Relaxed structures from a DFT study of Ge on Sn's site beside a vacancy of S in free-standing monolayer 1T-SnS2

They can include metastable forms and reference structures, such as a clean host or a free molecule. Learned potentials proposed many of the starting structures, and made any amorphous part.

A slab (GeS127Sn63, charge +2), relaxed in r2SCAN+rVV10:
191
Lattice="29.2413 0 0 -14.6207 25.3237 0 0 0 19" pbc="T T F"
S 3.745 4.253 7.921
S 25.492 4.256 7.941
S 5.501 7.402 8.049
S 14.62 23.21 7.995
S 5.44 1.048 8.08
S 9.121 1.05 8.102
S 12.789 1.054 8.111
S 16.455 1.056 8.117
S 20.122 1.055 8.116
S 23.8 1.052 8.094
S -0.003 4.159 8.068
S 7.336 4.219 8.055
S 10.976 4.221 8.098
S 14.624 4.223 8.117
S 18.271 4.224 8.117
S 21.905 4.223 8.083
S -1.831 7.373 8.075
S 1.823 7.372 8.061
S 9.155 7.393 8.084
S 12.802 7.389 8.117
S 16.448 7.39 8.13
S 20.09 7.395 8.117
S 23.737 7.404 8.082
S -3.661 10.548 8.116
S -0.005 10.541 8.099
S 3.655 10.548 8.089
S 7.321 10.559 8.093
S 10.976 10.554 8.115
S 14.626 10.552 8.136
S 18.273 10.554 8.142
S 21.921 10.559 8.131
S -5.491 13.716 8.137
S -1.834 13.713 8.119
S 1.825 13.714 8.105
S 5.487 13.718 8.105
S 9.147 13.719 8.115
S 12.799 13.712 8.128
S 16.451 13.711 8.141
S 20.099 13.717 8.147
S -7.32 16.884 8.142
S -3.665 16.882 8.129
S -0.004 16.882 8.114
S 3.659 16.885 8.11
S 7.32 16.887 8.117
S 10.972 16.879 8.117
S 14.624 16.865 8.115
S 18.275 16.877 8.135
S -5.497 20.05 8.131
S -1.835 20.048 8.119
S 12.797 20.036 8.085
S 16.448 20.034 8.09
S -9.151 20.052 8.134
S 1.831 20.05 8.114
S 5.495 20.054 8.118
S 9.153 20.057 8.121
S -10.992 23.218 8.101
S -7.334 23.214 8.12
S -3.668 23.212 8.117
S 0 23.214 8.114
S 3.668 23.216 8.118
S 7.334 23.22 8.12
S 10.992 23.221 8.102
S 1.646 1.015 8.182
S 27.593 1.017 8.188
Sn 2.011 3.264 9.303
Sn 27.23 3.263 9.314
Ge 14.62 25.008 9.344
Sn 5.543 3.165 9.503
Sn 23.698 3.165 9.526
Sn 7.336 6.342 9.524
Sn 0 6.361 9.533
Sn 3.691 6.38 9.494
Sn 25.551 6.379 9.519
Sn 5.498 9.516 9.546
Sn 12.773 22.106 9.541
Sn 16.468 22.106 9.543
Sn 9.162 3.165 9.553
Sn 12.8 3.163 9.576
Sn 16.442 3.163 9.585
Sn 20.08 3.164 9.575
Sn 10.977 6.333 9.568
Sn 14.621 6.33 9.592
Sn 18.265 6.332 9.593
Sn 21.906 6.342 9.559
Sn -1.83 9.517 9.568
Sn 1.831 9.517 9.553
Sn 9.148 9.502 9.566
Sn 12.796 9.496 9.593
Sn 16.445 9.496 9.608
Sn 20.094 9.502 9.602
Sn 23.744 9.516 9.582
Sn -7.315 12.668 9.61
Sn -3.657 12.672 9.593
Sn 0 12.674 9.576
Sn 3.658 12.672 9.566
Sn 7.315 12.668 9.572
Sn 10.968 12.659 9.59
Sn 14.621 12.656 9.607
Sn 18.274 12.659 9.616
Sn -9.137 15.822 9.613
Sn -5.482 15.83 9.605
Sn -1.827 15.833 9.587
Sn 1.827 15.833 9.576
Sn 5.482 15.83 9.577
Sn 9.137 15.822 9.585
Sn 12.791 15.813 9.59
Sn 16.45 15.813 9.602
Sn -7.306 18.988 9.606
Sn -3.653 18.993 9.594
Sn 0 18.994 9.581
Sn 3.653 18.992 9.58
Sn 7.306 18.988 9.587
Sn 10.959 18.973 9.579
Sn 14.62 18.961 9.559
Sn 18.282 18.973 9.592
Sn -9.131 22.149 9.594
Sn 9.13 22.149 9.589
Sn -5.478 22.153 9.593
Sn -1.826 22.156 9.583
Sn 1.826 22.156 9.582
Sn 5.478 22.153 9.589
Sn -10.98 25.309 9.559
Sn -7.309 25.315 9.57
Sn -3.653 25.319 9.576
Sn 0 25.32 9.579
Sn 3.653 25.319 9.583
Sn 7.309 25.314 9.58
Sn 10.98 25.308 9.566
S 3.567 2.146 10.94
S -1.805 5.182 10.936
S 1.813 5.184 10.924
S -12.967 24.353 10.913
S 12.968 24.35 10.915
S 7.279 2.112 11.016
S 10.951 2.107 11.038
S 14.618 2.104 11.049
S 21.962 2.107 11.035
S 25.677 2.142 10.954
S 5.452 5.259 10.957
S 9.116 5.269 11.015
S 12.783 5.268 11.047
S 20.122 5.265 11.044
S 23.794 5.255 10.985
S -3.636 8.413 11.03
S 0.005 8.413 11.02
S 3.644 8.415 11.004
S 7.295 8.425 11.011
S 10.952 8.432 11.043
S 21.947 8.424 11.048
S -1.818 11.595 11.047
S 1.828 11.595 11.033
S 5.476 11.596 11.03
S 9.128 11.6 11.044
S 0.004 14.769 11.047
S 3.654 14.769 11.04
S 7.306 14.772 11.047
S 1.829 17.937 11.046
S 5.483 17.939 11.049
S 12.797 17.955 11.043
S 0.001 21.104 11.049
S 10.988 21.13 11.046
S 14.62 21.131 10.995
S -9.189 24.288 11.043
S -5.504 24.275 11.047
S -1.834 24.268 11.047
S 1.832 24.266 11.049
S 9.189 24.282 11.047
S 18.286 2.104 11.051
S 16.45 5.266 11.059
S 14.616 8.434 11.066
S 18.282 8.431 11.069
S -5.471 11.597 11.065
S 12.786 11.604 11.065
S 16.446 11.604 11.079
S 20.11 11.601 11.078
S -7.306 14.775 11.079
S -3.648 14.771 11.063
S 10.962 14.776 11.057
S 14.617 14.78 11.068
S 18.274 14.778 11.079
S -5.481 17.944 11.069
S -1.824 17.939 11.055
S 9.142 17.947 11.054
S -9.145 17.952 11.074
S 16.44 17.957 11.051
S -10.99 21.134 11.053
S -7.321 21.116 11.065
S -3.657 21.107 11.057
S 3.658 21.103 11.051
S 7.321 21.11 11.056
S 5.503 24.27 11.052

A slab (GeS71Sn35, charge +1, net moment 1 μB), relaxed in rev-vdW-DF2:
107
Lattice="22.0974 0 0 -11.0487 19.1369 0 0 0 19" pbc="T T F"
S 3.818 4.314 7.895
S 18.28 4.311 7.892
S 0.001 4.191 7.985
S -1.85 7.445 8.019
S 1.852 7.446 8.019
S 5.556 7.474 8.044
S 16.542 7.473 8.044
S 1.769 1.042 8.128
S 5.505 1.049 8.098
S 16.591 1.048 8.096
S 20.328 1.04 8.125
S 9.206 1.056 8.118
S 12.891 1.056 8.117
S 7.401 4.25 8.066
S 11.049 4.249 8.096
S 14.697 4.249 8.066
S 9.219 7.453 8.08
S 12.879 7.453 8.08
S -3.688 10.638 8.089
S 0 10.634 8.08
S 3.688 10.639 8.088
S 7.376 10.65 8.095
S 11.049 10.644 8.1
S 14.722 10.65 8.097
S -5.528 13.83 8.122
S -1.844 13.823 8.117
S 1.843 13.823 8.116
S 5.527 13.829 8.121
S 9.216 13.843 8.123
S 12.881 13.844 8.123
S -7.383 17.003 8.127
S -3.691 17.003 8.124
S -0.001 17.006 8.126
S 3.69 17.003 8.124
S 7.381 17.001 8.126
S 11.048 17.066 8.153
Sn 2.047 3.262 9.231
Sn 20.051 3.261 9.228
Sn 5.583 3.181 9.533
Sn 16.515 3.18 9.532
Sn 0.001 6.382 9.47
Sn 3.717 6.415 9.486
Sn 7.384 6.388 9.547
Sn 14.714 6.387 9.547
Sn 18.382 6.414 9.486
Sn 1.842 9.574 9.55
Sn 9.222 3.187 9.587
Sn 12.876 3.187 9.586
Sn 11.049 6.383 9.576
Sn -1.841 9.574 9.551
Sn 5.535 9.582 9.566
Sn 9.212 9.574 9.58
Sn 12.887 9.574 9.581
Sn 16.563 9.581 9.567
Sn -7.366 12.759 9.602
Sn -3.684 12.761 9.597
Sn -0.001 12.76 9.594
Sn 3.683 12.76 9.597
Sn 7.366 12.758 9.601
Sn 11.049 12.756 9.603
Sn -9.195 15.933 9.634
Sn -5.526 15.949 9.615
Sn -1.842 15.945 9.612
Sn 1.84 15.944 9.612
Sn 5.524 15.947 9.616
Sn 9.195 15.932 9.634
Ge 11.046 18.919 9.588
Sn -7.398 19.127 9.6
Sn -3.688 19.128 9.6
Sn 0 19.13 9.607
Sn 3.686 19.127 9.6
Sn 7.394 19.125 9.596
S -1.815 5.197 10.89
S 1.817 5.2 10.89
S 3.611 2.198 10.972
S 18.488 2.195 10.969
S 5.501 5.31 10.993
S 16.598 5.309 10.992
S -3.666 8.468 11.026
S 0 8.452 11.009
S 3.667 8.469 11.025
S 7.358 8.496 11.05
S 7.352 2.139 11.071
S 11.049 2.129 11.085
S 14.746 2.138 11.07
S 9.199 5.32 11.057
S 12.9 5.319 11.057
S 11.049 8.504 11.064
S 14.74 8.495 11.051
S -5.517 11.677 11.078
S -1.838 11.67 11.067
S 1.838 11.67 11.066
S 5.517 11.678 11.077
S 9.207 11.687 11.081
S 12.89 11.688 11.082
S -7.362 14.88 11.108
S -3.684 14.881 11.095
S -0.001 14.875 11.093
S 3.683 14.88 11.095
S 7.361 14.879 11.107
S 11.048 14.884 11.099
S -9.24 18.079 11.087
S -5.55 18.092 11.09
S -1.848 18.075 11.093
S 1.846 18.075 11.093
S 5.549 18.091 11.089
S 9.237 18.079 11.085

A slab (GeS127Sn63, charge +1, net moment 1 μB), relaxed in r2SCAN+rVV10:
191
Lattice="29.2413 0 0 -14.6207 25.3237 0 0 0 19" pbc="T T F"
S 3.797 4.285 7.914
S 25.443 4.284 7.916
S -0.001 4.152 8.009
S -1.839 7.379 8.045
S 1.838 7.38 8.045
S 1.769 1.033 8.13
S 5.475 1.045 8.108
S 23.766 1.045 8.112
S 27.471 1.033 8.132
S 9.14 1.053 8.135
S 12.795 1.055 8.147
S 16.448 1.055 8.148
S 20.102 1.053 8.139
S 7.354 4.222 8.092
S 10.981 4.222 8.136
S 14.621 4.222 8.148
S 18.261 4.221 8.138
S 21.887 4.221 8.095
S 5.517 7.413 8.073
S 9.159 7.394 8.118
S 12.799 7.389 8.142
S 16.442 7.389 8.142
S 20.083 7.394 8.118
S 23.724 7.412 8.074
S -3.66 10.549 8.109
S 0 10.545 8.1
S 3.661 10.549 8.11
S 7.322 10.562 8.122
S 10.972 10.557 8.136
S 14.62 10.555 8.14
S 18.269 10.556 8.134
S 21.919 10.561 8.121
S -5.484 13.716 8.131
S -1.827 13.712 8.128
S 1.828 13.712 8.129
S 5.485 13.716 8.134
S 9.142 13.723 8.136
S 12.794 13.722 8.137
S 16.446 13.721 8.136
S 20.099 13.722 8.133
S -7.311 16.884 8.136
S -3.655 16.88 8.137
S 0.001 16.879 8.139
S 3.656 16.88 8.141
S 7.311 16.884 8.141
S 10.968 16.891 8.138
S 14.62 16.89 8.136
S 18.272 16.891 8.134
S -5.484 20.048 8.139
S -1.827 20.046 8.142
S 1.829 20.046 8.144
S 5.485 20.048 8.144
S -9.142 20.054 8.138
S 9.141 20.054 8.144
S 12.802 20.072 8.146
S 16.438 20.072 8.144
S -10.982 23.206 8.136
S -7.316 23.21 8.134
S -3.656 23.212 8.141
S 0.001 23.212 8.146
S 3.657 23.212 8.145
S 7.316 23.21 8.139
S 10.981 23.206 8.14
S 14.62 23.302 8.19
Sn 2.038 3.228 9.222
Sn 27.203 3.228 9.224
Sn 5.548 3.156 9.532
Sn 23.693 3.156 9.536
Sn 0 6.324 9.476
Sn 3.691 6.362 9.494
Sn 25.55 6.362 9.495
Sn 9.164 3.163 9.593
Sn 12.8 3.164 9.613
Sn 16.441 3.164 9.614
Sn 20.078 3.164 9.597
Sn 7.335 6.339 9.559
Sn 10.977 6.334 9.602
Sn 14.621 6.334 9.614
Sn 18.264 6.335 9.603
Sn 21.906 6.339 9.561
Sn -1.828 9.497 9.554
Sn 1.828 9.497 9.554
Sn 5.497 9.509 9.573
Sn 9.147 9.504 9.594
Sn 12.796 9.502 9.608
Sn 16.445 9.502 9.608
Sn 20.094 9.504 9.594
Sn 23.744 9.509 9.572
Sn -7.315 12.668 9.596
Sn -3.656 12.663 9.59
Sn 0 12.662 9.589
Sn 3.656 12.663 9.592
Sn 7.315 12.668 9.599
Sn 10.968 12.667 9.604
Sn 14.621 12.666 9.605
Sn 18.273 12.667 9.602
Sn -9.138 15.83 9.6
Sn -5.483 15.828 9.601
Sn -1.827 15.826 9.602
Sn 1.827 15.826 9.604
Sn 5.483 15.828 9.606
Sn 9.138 15.83 9.605
Sn 12.794 15.83 9.603
Sn 16.448 15.83 9.601
Sn -10.963 18.991 9.603
Sn -7.31 18.993 9.604
Sn -3.654 18.99 9.606
Sn 0 18.99 9.609
Sn 3.654 18.99 9.61
Sn 7.31 18.992 9.609
Sn 10.963 18.991 9.607
Sn 14.621 18.991 9.606
Sn -12.779 22.148 9.634
Sn 12.779 22.148 9.636
Sn -9.136 22.159 9.605
Sn -5.48 22.154 9.606
Sn -1.827 22.154 9.61
Sn 1.826 22.154 9.612
Sn 5.48 22.154 9.611
Sn 9.136 22.159 9.61
Ge 14.621 25.122 9.62
Sn -10.993 25.315 9.582
Sn -7.309 25.315 9.591
Sn -3.652 25.318 9.607
Sn 0 25.319 9.614
Sn 3.652 25.318 9.611
Sn 7.309 25.315 9.597
Sn 10.992 25.315 9.586
S 3.59 2.174 10.946
S 25.652 2.174 10.949
S -1.805 5.151 10.872
S 1.805 5.15 10.871
S 7.298 2.118 11.05
S 5.459 5.266 10.979
S 23.782 5.266 10.981
S -3.638 8.402 11.012
S 0 8.38 10.993
S 3.637 8.401 11.012
S 7.3 8.431 11.042
S 21.941 8.432 11.042
S -1.823 11.578 11.044
S 1.822 11.578 11.045
S 10.962 2.109 11.075
S 14.62 2.108 11.083
S 18.279 2.109 11.078
S 21.943 2.118 11.054
S 9.127 5.277 11.053
S 12.79 5.276 11.078
S 16.451 5.277 11.079
S 20.114 5.278 11.055
S 10.96 8.442 11.068
S 14.621 8.445 11.077
S 18.281 8.443 11.068
S -5.475 11.592 11.054
S 5.475 11.591 11.057
S 9.134 11.605 11.067
S 12.792 11.611 11.073
S 16.45 11.611 11.072
S 20.107 11.606 11.065
S -7.308 14.769 11.067
S -3.653 14.761 11.065
S -0.001 14.758 11.065
S 3.652 14.761 11.067
S 7.308 14.769 11.071
S 10.965 14.777 11.07
S 14.621 14.779 11.07
S 18.277 14.777 11.068
S -9.137 17.939 11.069
S -5.483 17.936 11.07
S -1.828 17.931 11.072
S 1.827 17.931 11.074
S 5.483 17.936 11.075
S 9.137 17.939 11.074
S 12.793 17.944 11.071
S 16.45 17.944 11.069
S -10.958 21.104 11.082
S -7.313 21.109 11.071
S -3.657 21.101 11.074
S -0.001 21.099 11.077
S 3.656 21.101 11.078
S 7.313 21.109 11.077
S 10.959 21.104 11.086
S 14.621 21.11 11.08
S -12.818 24.279 11.063
S -9.162 24.291 11.057
S -5.493 24.271 11.069
S -1.831 24.266 11.078
S 1.829 24.266 11.08
S 5.492 24.271 11.073
S 9.162 24.291 11.062
S 12.82 24.28 11.066

A slab (GeS71Sn35), relaxed in rev-vdW-DF2:
107
Lattice="22.0974 0 0 -11.0487 19.1369 0 0 0 19" pbc="T T F"
S 3.856 4.325 7.811
S 18.242 4.325 7.809
S 0.001 4.168 7.861
S -1.86 7.44 7.919
S 1.861 7.44 7.919
S 1.881 1.024 8.019
S 20.217 1.024 8.016
S 7.415 4.25 8.015
S 14.682 4.251 8.013
S 5.569 7.481 7.978
S 9.224 7.465 8.034
S 12.874 7.466 8.035
S 16.528 7.482 7.978
S -3.692 10.636 8.019
S 0 10.627 7.997
S 3.692 10.636 8.018
S 5.538 1.034 8.055
S 16.559 1.034 8.052
S 9.217 1.055 8.069
S 12.88 1.055 8.068
S 11.049 4.254 8.051
S 7.386 10.669 8.055
S 11.049 10.675 8.081
S 14.712 10.669 8.056
S -5.528 13.829 8.08
S -1.843 13.814 8.053
S 1.843 13.813 8.052
S 5.528 13.828 8.077
S 9.232 13.889 8.143
S 12.866 13.889 8.145
S -7.381 16.987 8.117
S -3.684 16.989 8.074
S 0 16.999 8.067
S 3.684 16.989 8.071
S 7.381 16.987 8.113
S 11.049 17.213 8.347
Sn 2.064 3.216 9.093
Sn 20.034 3.216 9.091
Sn 0 6.343 9.342
Sn 3.717 6.395 9.399
Sn 18.381 6.394 9.398
Sn 5.588 3.168 9.476
Sn 9.223 3.186 9.541
Sn 12.874 3.186 9.54
Sn 16.509 3.168 9.474
Sn 7.385 6.388 9.49
Sn 11.049 6.389 9.529
Sn 14.713 6.388 9.49
Sn -1.84 9.555 9.462
Sn 1.84 9.555 9.462
Sn 5.535 9.58 9.502
Sn 9.214 9.588 9.541
Sn 12.884 9.588 9.543
Sn 16.562 9.58 9.504
Sn 0 12.747 9.522
Sn -3.685 12.755 9.537
Sn 3.685 12.755 9.535
Sn 1.842 15.938 9.55
Sn -3.681 19.123 9.55
Sn 3.68 19.123 9.547
Sn -7.369 12.776 9.574
Sn 7.369 12.777 9.572
Sn 11.049 12.79 9.616
Sn -1.842 15.938 9.551
Sn -5.529 15.953 9.582
Sn 5.529 15.953 9.579
Sn -7.405 19.126 9.568
Sn 0 19.125 9.555
Sn 7.404 19.126 9.565
Sn -9.207 15.987 9.693
Sn 9.206 15.987 9.691
Ge 11.049 19.108 9.9
S -1.811 5.164 10.763
S 1.811 5.164 10.764
S 3.631 2.22 10.908
S 18.466 2.22 10.905
S 5.504 5.314 10.923
S 16.593 5.314 10.922
S -3.657 8.448 10.941
S 0 8.418 10.903
S 3.658 8.449 10.941
S 7.367 2.147 11.023
S 11.049 2.13 11.038
S 14.73 2.147 11.021
S 9.2 5.328 11.006
S 12.897 5.327 11.006
S 7.354 8.495 10.994
S 11.048 8.505 11.021
S 14.744 8.495 10.995
S -1.833 11.648 10.99
S 1.833 11.648 10.989
S -5.502 11.659 11.024
S 5.502 11.66 11.022
S -3.668 14.868 11.041
S 0 14.86 11.026
S 3.669 14.868 11.039
S -5.509 18.099 11.045
S -1.834 18.068 11.038
S 1.835 18.068 11.037
S 5.509 18.099 11.042
S 9.197 11.68 11.06
S 12.9 11.68 11.061
S -7.326 14.851 11.094
S 7.326 14.851 11.091
S 11.048 14.872 11.15
S -9.068 18.032 11.191
S 9.066 18.032 11.188

A slab (GeS127Sn63), relaxed in r2SCAN+rVV10:
191
Lattice="29.2413 0 0 -14.6207 25.3237 0 0 0 19" pbc="T T F"
S 3.842 4.289 7.814
S 25.399 4.289 7.814
S 0 4.119 7.857
S -1.851 7.378 7.909
S 1.851 7.378 7.909
S 1.905 1.014 7.993
S 27.336 1.014 7.993
S 5.541 7.418 7.99
S 23.701 7.417 7.99
S -3.672 10.556 8.021
S 0 10.553 7.992
S 3.672 10.556 8.022
S 5.524 1.02 8.085
S 9.168 1.042 8.136
S 20.074 1.042 8.137
S 23.718 1.02 8.085
S 7.382 4.213 8.05
S 10.995 4.217 8.128
S 18.246 4.217 8.128
S 21.86 4.213 8.051
S 9.176 7.398 8.08
S 12.806 7.394 8.131
S 16.436 7.394 8.131
S 20.066 7.398 8.08
S 7.338 10.573 8.073
S 10.983 10.57 8.12
S 14.621 10.57 8.139
S 18.259 10.57 8.12
S 21.904 10.573 8.073
S -5.493 13.726 8.097
S -1.831 13.722 8.072
S 1.831 13.722 8.072
S 5.493 13.726 8.098
S 9.152 13.739 8.13
S 20.089 13.739 8.129
S -7.315 16.891 8.148
S -3.657 16.885 8.131
S 0 16.884 8.125
S 3.657 16.885 8.132
S 7.315 16.891 8.149
S -7.301 23.19 8.15
S 12.803 1.048 8.163
S 16.439 1.048 8.163
S 14.621 4.219 8.15
S 12.799 13.743 8.156
S 16.442 13.743 8.155
S 10.977 16.911 8.174
S 14.62 16.919 8.194
S 18.264 16.911 8.173
S -5.48 20.042 8.162
S -1.826 20.044 8.158
S 1.826 20.044 8.159
S 5.48 20.042 8.163
S -9.138 20.05 8.175
S 9.138 20.051 8.176
S 12.816 20.105 8.23
S 16.425 20.105 8.229
S -10.976 23.177 8.167
S -3.646 23.203 8.163
S 0 23.206 8.17
S 3.647 23.203 8.164
S 7.301 23.189 8.151
S 10.976 23.177 8.168
S 14.621 23.425 8.404
Sn 2.054 3.177 9.064
Sn 27.188 3.177 9.064
Sn 0 6.284 9.309
Sn 3.69 6.338 9.377
Sn 25.551 6.338 9.377
Sn -1.825 9.475 9.433
Sn 1.825 9.475 9.433
Sn 5.551 3.142 9.476
Sn 23.691 3.142 9.476
Sn 7.334 6.333 9.501
Sn 21.907 6.334 9.501
Sn 5.495 9.498 9.493
Sn 23.746 9.498 9.493
Sn 0 12.648 9.511
Sn -3.654 12.652 9.527
Sn 3.654 12.652 9.527
Sn 9.165 3.161 9.58
Sn 12.801 3.165 9.619
Sn 16.441 3.165 9.619
Sn 20.076 3.161 9.581
Sn 10.977 6.336 9.583
Sn 14.621 6.337 9.608
Sn 18.264 6.336 9.583
Sn 9.147 9.505 9.557
Sn 12.796 9.507 9.598
Sn 16.445 9.507 9.598
Sn 20.094 9.505 9.557
Sn -7.315 12.667 9.565
Sn 7.315 12.667 9.566
Sn 10.97 12.675 9.602
Sn 14.621 12.678 9.617
Sn 18.272 12.675 9.601
Sn -9.14 15.839 9.616
Sn -5.483 15.824 9.592
Sn -1.827 15.817 9.577
Sn 1.827 15.817 9.577
Sn 5.483 15.824 9.593
Sn 9.14 15.839 9.617
Sn 12.796 15.848 9.641
Sn 16.445 15.848 9.641
Sn -7.313 18.996 9.631
Sn -3.655 18.986 9.62
Sn 0 18.984 9.616
Sn 3.655 18.986 9.62
Sn 7.313 18.996 9.632
Sn -9.143 22.169 9.637
Sn -5.482 22.153 9.627
Sn -1.827 22.15 9.634
Sn 1.827 22.15 9.634
Sn 5.482 22.153 9.628
Sn 9.143 22.169 9.638
Sn -11.006 25.318 9.56
Sn -7.303 25.314 9.589
Sn -3.648 25.317 9.624
Sn 0 25.318 9.635
Sn 3.648 25.317 9.624
Sn 7.303 25.314 9.59
Sn 11.006 25.318 9.561
Sn -10.968 19.014 9.654
Sn 10.968 19.014 9.655
Sn 14.621 19.026 9.692
Sn -12.795 22.203 9.733
Sn 12.795 22.203 9.734
Ge 14.621 25.312 9.936
S -1.797 5.123 10.713
S 1.797 5.123 10.713
S 3.596 2.207 10.878
S 25.645 2.207 10.878
S 5.455 5.275 10.901
S 23.786 5.276 10.901
S 0 8.346 10.851
S -3.625 8.382 10.901
S 3.625 8.382 10.901
S 7.305 2.139 11.029
S 21.936 2.14 11.029
S 9.123 5.291 11.021
S 20.118 5.291 11.021
S 7.291 8.43 10.982
S 10.954 8.447 11.045
S 18.287 8.447 11.045
S 21.951 8.431 10.982
S -1.817 11.546 10.953
S 1.817 11.546 10.953
S -5.463 11.572 10.994
S 5.463 11.572 10.995
S 9.125 11.598 11.041
S 20.116 11.598 11.04
S -3.645 14.734 11.03
S 0 14.727 11.019
S 3.645 14.734 11.031
S 10.965 2.12 11.079
S 14.621 2.116 11.095
S 18.276 2.12 11.079
S 12.789 5.287 11.072
S 16.453 5.288 11.072
S 14.621 8.45 11.068
S 12.788 11.609 11.072
S 16.453 11.609 11.072
S -7.297 14.751 11.057
S 7.297 14.751 11.058
S 10.957 14.768 11.085
S 14.621 14.772 11.1
S 18.284 14.768 11.085
S -9.124 17.926 11.1
S -5.475 17.919 11.08
S -1.824 17.909 11.07
S 1.824 17.909 11.071
S 5.475 17.919 11.081
S 9.125 17.926 11.101
S 12.784 17.938 11.128
S 16.457 17.938 11.128
S -10.932 21.093 11.134
S -7.302 21.108 11.098
S -3.652 21.093 11.094
S 0 21.087 11.096
S 3.652 21.093 11.095
S 7.302 21.108 11.099
S 10.932 21.093 11.135
S -9.136 24.314 11.055
S -5.481 24.277 11.082
S -1.827 24.266 11.1
S 1.827 24.266 11.1
S 5.481 24.277 11.083
S 9.136 24.314 11.055
S 14.621 21.111 11.186
S -12.678 24.26 11.181
S 12.679 24.26 11.181

A slab (GeS71Sn35, charge -1, net moment 1 μB), relaxed in rev-vdW-DF2:
107
Lattice="22.0974 0 0 -11.0487 19.1369 0 0 0 19" pbc="T T F"
S 3.799 4.331 7.767
S 11.018 16.939 7.84
S 1.646 1.066 7.915
S 5.482 1.081 7.884
S 7.411 4.258 7.926
S 5.552 7.483 7.939
S 12.877 13.796 7.929
S -7.4 17 7.893
S 9.209 1.072 7.971
S 12.905 1.065 8.033
S 11.095 4.235 8.008
S -0.012 4.341 7.95
S 9.233 7.44 7.971
S 12.944 7.413 8.034
S 1.819 7.481 7.979
S -3.686 10.629 8.02
S -0.028 10.643 7.997
S 3.684 10.649 7.984
S 7.371 10.621 7.974
S 11.066 10.598 7.971
S 14.752 10.588 8.002
S -5.53 13.83 7.968
S -1.867 13.839 7.99
S 1.834 13.841 7.992
S 5.509 13.828 7.995
S 9.2 13.807 7.952
S -3.707 17.007 7.952
S -0.013 17.021 7.996
S 3.67 17.019 8.017
S 7.347 17.012 8.019
S 20.328 0.957 8.08
S 16.616 1.081 8.098
S 14.826 4.225 8.118
S -1.869 7.446 8.065
S 16.625 7.377 8.107
S 18.629 4.111 8.367
Sn 1.94 3.337 9.068
Ge 10.944 18.851 9.133
Sn 3.588 0.024 9.327
Sn 7.323 0.007 9.422
Sn 5.535 3.201 9.356
Sn 3.691 6.433 9.404
Sn 7.379 6.383 9.426
Sn 11.048 12.734 9.43
Sn 9.163 15.904 9.446
Sn 12.872 15.93 9.382
Sn -5.556 15.967 9.426
Sn 11.041 0.004 9.485
Sn 9.216 3.188 9.453
Sn 12.917 3.177 9.53
Sn -0.014 6.384 9.511
Sn 11.071 6.367 9.489
Sn 12.906 9.547 9.486
Sn -5.51 9.555 9.521
Sn -1.843 9.571 9.519
Sn 1.835 9.591 9.465
Sn 5.53 9.579 9.46
Sn 9.217 9.557 9.459
Sn 7.36 12.744 9.468
Sn -3.698 12.766 9.48
Sn -0.014 12.77 9.476
Sn 3.673 12.767 9.475
Sn 14.726 12.751 9.452
Sn 5.512 15.944 9.493
Sn -1.863 15.96 9.468
Sn 1.831 15.955 9.486
Sn 3.705 19.134 9.538
Sn 18.454 0.004 9.565
Sn 14.77 6.353 9.579
Sn 16.642 3.156 9.68
Sn -3.63 6.343 9.663
Sn -1.647 3.094 10.047
S 3.529 2.189 10.746
S -9.383 18.163 10.743
S 7.301 2.146 10.899
S 1.881 5.223 10.856
S 5.514 5.297 10.867
S 9.184 5.302 10.94
S 3.7 8.505 10.941
S 7.369 8.494 10.934
S 9.224 11.678 10.939
S 12.876 11.694 10.94
S -7.413 14.941 10.908
S -3.727 14.919 10.94
S 11.048 14.881 10.886
S 9.368 18.047 10.873
S -5.637 18.112 10.873
S -1.887 18.085 10.941
S 11.006 2.122 10.973
S 12.879 5.303 11.018
S 0.047 8.544 10.976
S 11.047 8.51 10.963
S 14.726 8.52 11.012
S -3.69 8.573 11.039
S -5.541 11.727 10.97
S -1.855 11.721 10.976
S 1.848 11.709 10.959
S 5.518 11.682 10.959
S -0.024 14.904 10.961
S 3.669 14.873 10.971
S 7.38 14.867 10.969
S 5.545 18.01 11.01
S 1.814 18.06 10.986
S 14.687 2.106 11.056
S 16.571 5.315 11.13
S 18.263 1.95 11.233
S -1.765 5.574 11.21
